Relaxed structures from a DFT study of an O vacancy holding one H in amorphous In-Ga-Zn oxide (In:Ga:Zn = 1:3:6)

They can include metastable forms and reference structures, such as a clean host or a free molecule. Learned potentials proposed many of the starting structures, and made any amorphous part.

A periodic cell (Ga21HIn7O83Zn42, charge +1), relaxed in HSE06:
154
Lattice="12.5287 0 0 0 12.5287 0 0 0 12.5287" pbc="T T T"
Zn 9.293 4.358 0.009
O 10.442 5.984 0.016
O 1.698 11.501 0.007
O 1.445 5.004 0.139
Zn 11.642 1.89 0.169
O 4.668 6.875 0.248
In 8.474 8.868 0.526
O 4.599 11.881 0.605
Ga 9.389 12.164 0.614
O 7.468 5.168 0.803
O 3.243 9.146 0.847
O 6.607 1.843 0.871
O 10.467 3.186 0.969
O 6.608 9.664 0.974
Ga 3.137 10.944 1.038
Zn 4.077 5.161 1.227
Ga 6.533 3.61 1.328
Zn 5.032 8.453 1.332
O 9.636 10.447 1.32
O 0.087 9.908 1.461
O 0.213 1.067 1.602
Zn 1.915 2.135 1.617
Zn 5.061 0.859 1.729
Zn 1.27 8.267 1.657
O 0.014 6.619 1.835
Zn 0.718 11.766 1.813
Ga 1.159 5.193 1.973
Zn 10.638 6.69 1.976
O 9.407 0.628 2.13
O 8.798 7.569 2.054
O 2.797 5.931 2.337
O 5.224 4.108 2.539
Ga 11.11 10.137 2.479
O 3.492 1.557 2.583
Zn 7.938 5.885 2.587
Zn 6.991 10.768 2.61
O 8.049 3.121 2.746
Ga 9.974 3.443 2.693
O 1.026 3.544 2.677
O 6.49 0 2.791
Zn 11.231 0.893 2.897
Ga 7.836 1.215 2.879
O 2.499 11.373 2.904
O 9.848 5.24 3.073
O 4.882 8.04 3.182
O 11.665 11.623 3.434
O 10.913 8.638 3.452
Ga 3.409 7.055 3.639
O 1.882 8.139 3.585
Zn 8.999 8.53 3.849
Ga 2.904 0.474 3.881
O 10.967 2.484 3.936
O 7.504 9.691 4.021
Ga 5.345 4.692 4.22
O 7.038 5.471 4.248
Zn 2.446 9.852 4.312
Zn 0.028 8.1 4.462
Zn 5.72 9.139 4.505
O 1.262 0.939 4.632
In 0.69 2.98 4.643
O 8.003 1.441 4.712
Zn 7.708 3.435 4.797
O 4.244 5.947 4.862
Zn 10.088 5.714 4.976
Zn 0.184 11.831 5.065
O 4.181 0.477 5.212
O 11.85 6.503 5.238
O 0.7 9.847 5.341
O 4.104 9.999 5.259
O 1.728 4.652 5.437
O 9.01 7.37 5.403
O 5.737 3.363 5.556
Zn 7.151 6.778 5.7
O 9.179 4.132 5.811
Zn 10.392 2.556 5.91
Ga 8.096 0.351 6.163
Ga 5.168 1.664 6.169
O 11.996 3.587 6.234
Ga 0.223 5.308 6.295
O 6.291 8.455 6.329
Zn 3.078 5.645 6.407
O 8.683 11.165 6.429
Zn 3.85 11.514 6.424
Zn 7.836 9.538 6.691
Zn 4.383 8.687 6.824
O 9.656 1.066 6.928
O 3.027 7.471 6.891
Zn 10.107 7.789 6.942
O 6.497 0.67 6.998
O 12.285 11.788 7.004
H 2.356 11.815 7.064
Ga 0.264 9.927 7.152
Zn 5.79 4.332 7.429
O 7.129 5.784 7.363
Zn 10.34 11.627 7.387
O 11.107 9.318 7.553
O 10.503 6.051 7.708
O 4.409 1.945 7.842
In 8.987 4.643 7.825
O 3.915 4.631 7.866
O 0.75 6.139 7.855
O 4.369 10.354 8.093
Zn 0.763 0.521 8.223
O 1.324 2.457 8.249
O 8.614 8.521 8.258
Ga 3.052 3.016 8.437
O 1.408 9.44 8.447
O 7.175 3.361 8.476
Zn 2.044 7.591 8.527
Zn 2.556 10.937 8.738
Zn 6.228 1.522 8.81
Zn 9.497 1.575 8.837
O 10.21 3.337 8.862
Ga 11.841 6.081 8.958
In 7.227 7.121 8.976
O 11.469 0.847 9.207
In 12.145 2.929 9.418
Ga 5.479 9.793 9.364
O 9.719 11.256 9.351
O 5.58 8.073 9.584
In 10.34 9.209 9.588
Zn 3.996 5.533 9.685
O 1.89 12.404 9.652
O 7.946 1.011 9.8
O 8.515 5.639 9.84
Ga 7.313 4.179 10.114
O 2.822 6.902 10.136
Zn 8.027 11.644 10.092
O 3.245 3.612 10.227
O 5.926 5.402 10.173
O 11.343 7.394 10.165
O 12.36 4.872 10.259
O 6.291 10.953 10.387
Ga 11.137 12.044 10.41
O 5.616 1.734 10.72
O 11.785 10.375 10.68
Zn 9.635 6.719 10.978
O 8.866 8.517 11.12
O 0.357 2.163 11.248
Zn 1.793 0.599 11.385
Ga 4.301 2.697 11.502
O 8.059 3.245 11.476
Zn 1.653 3.586 11.462
Ga 7.271 1.525 11.596
In 12.484 6.3 11.907
Zn 3.03 7.64 11.863
O 10.667 0.263 12.018
Zn 6.041 5.817 12.042
Zn 0.542 9.904 11.97
O 1.093 8.025 12.182
O 7.833 12.255 12.156
Zn 6.113 11.172 12.294
O 2.824 2.007 12.365
O 5.063 4.023 12.521
